Relaxed structures from a DFT study of the Σ67 (337)[1-10] symmetric tilt grain boundary in fcc Ir

They can include metastable forms and reference structures, such as a clean host or a free molecule. Learned potentials proposed many of the starting structures, and made any amorphous part.

One form of the boundary (Ir54), relaxed in r2SCAN:
{"group": "Cmc2_1", "cell": {"a": 2.719, "b": 22.254, "c": 25.803}, "sites": [["Ir", "4a", 0, 0.0229, 0.9161], ["Ir", "4a", 0, 0.0372, 0.0983], ["Ir", "4a", 0, 0.0507, 0.7334], ["Ir", "4a", 0, 0.0585, 0.2742], ["Ir", "4a", 0, 0.0667, 0.5482], ["Ir", "4a", 0, 0.0842, 0.369], ["Ir", "4a", 0, 0.1269, 0.9709], ["Ir", "4a", 0, 0.1425, 0.1495], ["Ir", "4a", 0, 0.1545, 0.6794], ["Ir", "4a", 0, 0.1708, 0.4947], ["Ir", "4a", 0, 0.1912, 0.3146], ["Ir", "4a", 0, 0.2128, 0.8445], ["Ir", "4a", 0, 0.2327, 0.0296], ["Ir", "4a", 0, 0.2509, 0.2161], ["Ir", "4a", 0, 0.2593, 0.6214], ["Ir", "4a", 0, 0.2755, 0.4381], ["Ir", "4a", 0, 0.3209, 0.9027], ["Ir", "4a", 0, 0.3368, 0.0864], ["Ir", "4a", 0, 0.3491, 0.7368], ["Ir", "4a", 0, 0.3522, 0.2722], ["Ir", "4a", 0, 0.3658, 0.5607], ["Ir", "4a", 0, 0.3797, 0.3807], ["Ir", "4a", 0, 0.4259, 0.9573], ["Ir", "4a", 0, 0.4408, 0.1395], ["Ir", "4a", 0, 0.4544, 0.6881], ["Ir", "4a", 0, 0.47, 0.5079], ["Ir", "4a", 0, 0.4757, 0.3246]]}

One form of the boundary (Ir52), relaxed in r2SCAN:
{"group": "Cmc2_1", "cell": {"a": 2.719, "b": 22.254, "c": 24.924}, "sites": [["Ir", "4a", 0, 0.0054, 0.7968], ["Ir", "4a", 0, 0.0209, 0.9867], ["Ir", "4a", 0, 0.0341, 0.1702], ["Ir", "4a", 0, 0.0686, 0.6192], ["Ir", "4a", 0, 0.0834, 0.4318], ["Ir", "4a", 0, 0.1078, 0.2453], ["Ir", "4a", 0, 0.1083, 0.8549], ["Ir", "4a", 0, 0.1259, 0.0465], ["Ir", "4a", 0, 0.1512, 0.7512], ["Ir", "4a", 0, 0.1737, 0.5643], ["Ir", "4a", 0, 0.1881, 0.3778], ["Ir", "4a", 0, 0.215, 0.9169], ["Ir", "4a", 0, 0.2292, 0.1042], ["Ir", "4a", 0, 0.2562, 0.6944], ["Ir", "4a", 0, 0.2777, 0.5098], ["Ir", "4a", 0, 0.2924, 0.3252], ["Ir", "4a", 0, 0.3017, 0.7856], ["Ir", "4a", 0, 0.3201, 0.9712], ["Ir", "4a", 0, 0.3374, 0.1596], ["Ir", "4a", 0, 0.3654, 0.6479], ["Ir", "4a", 0, 0.3824, 0.4511], ["Ir", "4a", 0, 0.4088, 0.8363], ["Ir", "4a", 0, 0.4235, 0.0257], ["Ir", "4a", 0, 0.4446, 0.216], ["Ir", "4a", 0, 0.4715, 0.5799], ["Ir", "4a", 0, 0.487, 0.3912]]}

One form of the boundary (Ir52), relaxed in r2SCAN:
{"group": "Cmc2_1", "cell": {"a": 2.719, "b": 22.254, "c": 24.924}, "sites": [["Ir", "4a", 0, 0.0054, 0.7195], ["Ir", "4a", 0, 0.0209, 0.5297], ["Ir", "4a", 0, 0.0341, 0.3461], ["Ir", "4a", 0, 0.0686, 0.8972], ["Ir", "4a", 0, 0.0834, 0.0845], ["Ir", "4a", 0, 0.1078, 0.271], ["Ir", "4a", 0, 0.1083, 0.6614], ["Ir", "4a", 0, 0.1259, 0.4699], ["Ir", "4a", 0, 0.1512, 0.7651], ["Ir", "4a", 0, 0.1737, 0.952], ["Ir", "4a", 0, 0.1881, 0.1386], ["Ir", "4a", 0, 0.215, 0.5994], ["Ir", "4a", 0, 0.2292, 0.4121], ["Ir", "4a", 0, 0.2562, 0.8219], ["Ir", "4a", 0, 0.2777, 0.0065], ["Ir", "4a", 0, 0.2924, 0.1911], ["Ir", "4a", 0, 0.3017, 0.7307], ["Ir", "4a", 0, 0.3201, 0.5451], ["Ir", "4a", 0, 0.3374, 0.3568], ["Ir", "4a", 0, 0.3654, 0.8685], ["Ir", "4a", 0, 0.3824, 0.0652], ["Ir", "4a", 0, 0.4088, 0.68], ["Ir", "4a", 0, 0.4235, 0.4906], ["Ir", "4a", 0, 0.4446, 0.3003], ["Ir", "4a", 0, 0.4715, 0.9364], ["Ir", "4a", 0, 0.487, 0.1251]]}

One form of the boundary (Ir54), relaxed in r2SCAN:
{"group": "Cmc2_1", "cell": {"a": 2.719, "b": 22.254, "c": 25.86}, "sites": [["Ir", "4a", 0, 0.0266, 0.8989], ["Ir", "4a", 0, 0.0354, 0.7112], ["Ir", "4a", 0, 0.0423, 0.0801], ["Ir", "4a", 0, 0.0627, 0.5313], ["Ir", "4a", 0, 0.0783, 0.253], ["Ir", "4a", 0, 0.0787, 0.3521], ["Ir", "4a", 0, 0.1219, 0.7734], ["Ir", "4a", 0, 0.13, 0.9534], ["Ir", "4a", 0, 0.1472, 0.1297], ["Ir", "4a", 0, 0.1524, 0.6639], ["Ir", "4a", 0, 0.1669, 0.4792], ["Ir", "4a", 0, 0.1833, 0.2992], ["Ir", "4a", 0, 0.2217, 0.8311], ["Ir", "4a", 0, 0.2371, 0.0137], ["Ir", "4a", 0, 0.2543, 0.6075], ["Ir", "4a", 0, 0.2716, 0.4224], ["Ir", "4a", 0, 0.2842, 0.2371], ["Ir", "4a", 0, 0.3179, 0.711], ["Ir", "4a", 0, 0.3265, 0.8884], ["Ir", "4a", 0, 0.3412, 0.0716], ["Ir", "4a", 0, 0.361, 0.5425], ["Ir", "4a", 0, 0.377, 0.3629], ["Ir", "4a", 0, 0.4299, 0.9407], ["Ir", "4a", 0, 0.4452, 0.1233], ["Ir", "4a", 0, 0.4457, 0.669], ["Ir", "4a", 0, 0.4664, 0.49], ["Ir", "4a", 0, 0.4843, 0.3038]]}

The cleaved cell (Ir52), relaxed in r2SCAN:
52
Lattice="2.7188 0 0 -1.3594 11.1272 0 0 0 37.924" pbc="T T F"
Ir 2.041 5.45 7.288
Ir 0.681 0.936 7.484
Ir 0.681 3.31 7.995
Ir 0.681 7.694 8.021
Ir -0.678 9.857 8.832
Ir 0.681 5.49 9.51
Ir 2.041 0.908 9.791
Ir -0.678 7.628 10.339
Ir 0.681 3.099 10.649
Ir 0.681 9.751 11.227
Ir 2.041 5.24 11.749
Ir 0.681 0.798 12.116
Ir 0.681 7.426 12.656
Ir 2.041 2.945 13.067
Ir -0.678 9.589 13.557
Ir 0.681 5.102 14.089
Ir 2.041 0.63 14.476
Ir -0.678 7.258 15.028
Ir 0.681 2.779 15.44
Ir 0.681 9.415 15.895
Ir 2.041 4.94 16.425
Ir 0.681 0.463 16.808
Ir 0.681 7.092 17.405
Ir 2.041 2.634 17.827
Ir -0.678 9.265 18.242
Ir 0.681 4.757 18.747
Ir 2.041 0.284 19.075
Ir -0.678 6.872 19.853
Ir 0.681 2.416 20.212
Ir 0.681 9.14 20.516
Ir 0.681 4.948 21.344
Ir 2.041 0.484 21.617
Ir 2.041 2.972 22.544
Ir 0.681 7.35 22.455
Ir -0.678 9.655 22.782
Ir 2.041 5.391 23.662
Ir 0.681 1.001 23.864
Ir -0.678 7.829 24.779
Ir 0.681 3.429 24.921
Ir 0.681 10.161 25.106
Ir 0.681 5.862 26.018
Ir 2.041 1.462 26.184
Ir 0.681 8.316 27.068
Ir 2.041 3.898 27.232
Ir -0.678 10.592 27.401
Ir -0.678 6.342 28.312
Ir 0.681 1.908 28.46
Ir -0.678 8.842 29.464
Ir 0.681 4.394 29.633
Ir 0.681 11.07 29.73
Ir 0.681 6.874 30.488
Ir 2.041 2.409 30.636

The cleaved cell (Ir52), relaxed in r2SCAN under constraints:
52
Lattice="2.7188 0 0 -1.3594 11.1272 0 0 0 37.924" pbc="T T F"
Ir -0.68 9.998 7.03
Ir 0.68 5.49 7.463
Ir 2.039 0.941 7.891
Ir -0.68 7.59 8.18
Ir 0.68 3.099 8.685
Ir 0.68 9.719 9.237
Ir 2.039 5.245 9.671
Ir 0.68 0.791 10.2
Ir 0.68 7.426 10.592
Ir 2.039 2.923 11.091
Ir -0.68 9.568 11.553
Ir 0.68 5.085 11.973
Ir 2.039 0.617 12.535
Ir -0.68 7.265 12.932
Ir 0.68 2.762 13.448
Ir 0.68 9.429 13.893
Ir 2.039 4.929 14.283
Ir 0.68 0.462 14.887
Ir 0.68 7.091 15.26
Ir 2.039 2.567 15.976
Ir -0.68 9.181 16.267
Ir 0.68 4.805 16.532
Ir 2.039 0.138 17.135
Ir -0.68 6.798 17.674
Ir 0.68 3.163 18.405
Ir 0.68 8.929 18.551
Ir 2.039 1.15 19.409
Ir 0.68 5.683 19.688
Ir -0.68 10.184 20.395
Ir 2.039 3.534 20.672
Ir 0.68 7.974 21.136
Ir 0.68 1.378 21.705
Ir -0.68 5.853 22.04
Ir 0.68 10.348 22.681
Ir 0.68 3.708 23.053
Ir -0.68 8.181 23.533
Ir 2.039 1.559 24.034
Ir 0.68 6.028 24.42
Ir -0.68 10.524 25.005
Ir 2.039 3.871 25.407
Ir 0.68 8.334 25.879
Ir 0.68 1.699 26.381
Ir -0.68 6.185 26.809
Ir 0.68 10.687 27.337
Ir 0.68 4.055 27.714
Ir -0.68 8.497 28.195
Ir 2.039 1.857 28.692
Ir 0.68 6.363 29.223
Ir -0.68 10.85 29.753
Ir 2.039 4.21 30.028
Ir 0.68 8.745 30.416
Ir 0.68 2.133 30.894

The cleaved cell (Ir52), relaxed in r2SCAN under constraints:
52
Lattice="2.7188 0 0 -1.3594 11.1272 0 0 0 37.924" pbc="T T F"
Ir 0.68 7.842 6.546
Ir -0.68 9.926 7.416
Ir 0.68 5.471 7.875
Ir 2.039 0.922 8.36
Ir -0.68 7.572 8.76
Ir 0.68 3.11 9.157
Ir 0.68 9.752 9.729
Ir 2.039 5.243 10.118
Ir 0.68 0.79 10.658
Ir 0.68 7.422 11.08
Ir 2.039 2.933 11.556
Ir -0.68 9.572 12.045
Ir 0.68 5.091 12.457
Ir 2.039 0.617 13.017
Ir -0.68 7.265 13.414
Ir 0.68 2.762 13.93
Ir 0.68 9.429 14.375
Ir 2.039 4.929 14.765
Ir 0.68 0.462 15.369
Ir 0.68 7.091 15.743
Ir 2.039 2.567 16.458
Ir -0.68 9.181 16.749
Ir 0.68 4.805 17.015
Ir 2.039 0.138 17.618
Ir -0.68 6.798 18.156
Ir 0.68 3.163 18.887
Ir 0.68 8.929 19.034
Ir 2.039 1.15 19.891
Ir 0.68 5.683 20.17
Ir -0.68 10.184 20.877
Ir 2.039 3.534 21.154
Ir 0.68 7.974 21.618
Ir 0.68 1.378 22.188
Ir -0.68 5.853 22.522
Ir 0.68 10.348 23.163
Ir 0.68 3.708 23.535
Ir -0.68 8.181 24.015
Ir 2.039 1.559 24.516
Ir 0.68 6.028 24.902
Ir -0.68 10.512 25.475
Ir 2.039 3.861 25.877
Ir 0.68 8.352 26.381
Ir 0.68 1.713 26.849
Ir -0.68 6.207 27.257
Ir 0.68 10.657 27.809
Ir 0.68 4.045 28.195
Ir -0.68 8.531 28.793
Ir 2.039 1.862 29.168
Ir 0.68 6.343 29.558
Ir -0.68 10.888 30.054
Ir 2.039 4.22 30.508
Ir 0.68 2.136 31.378
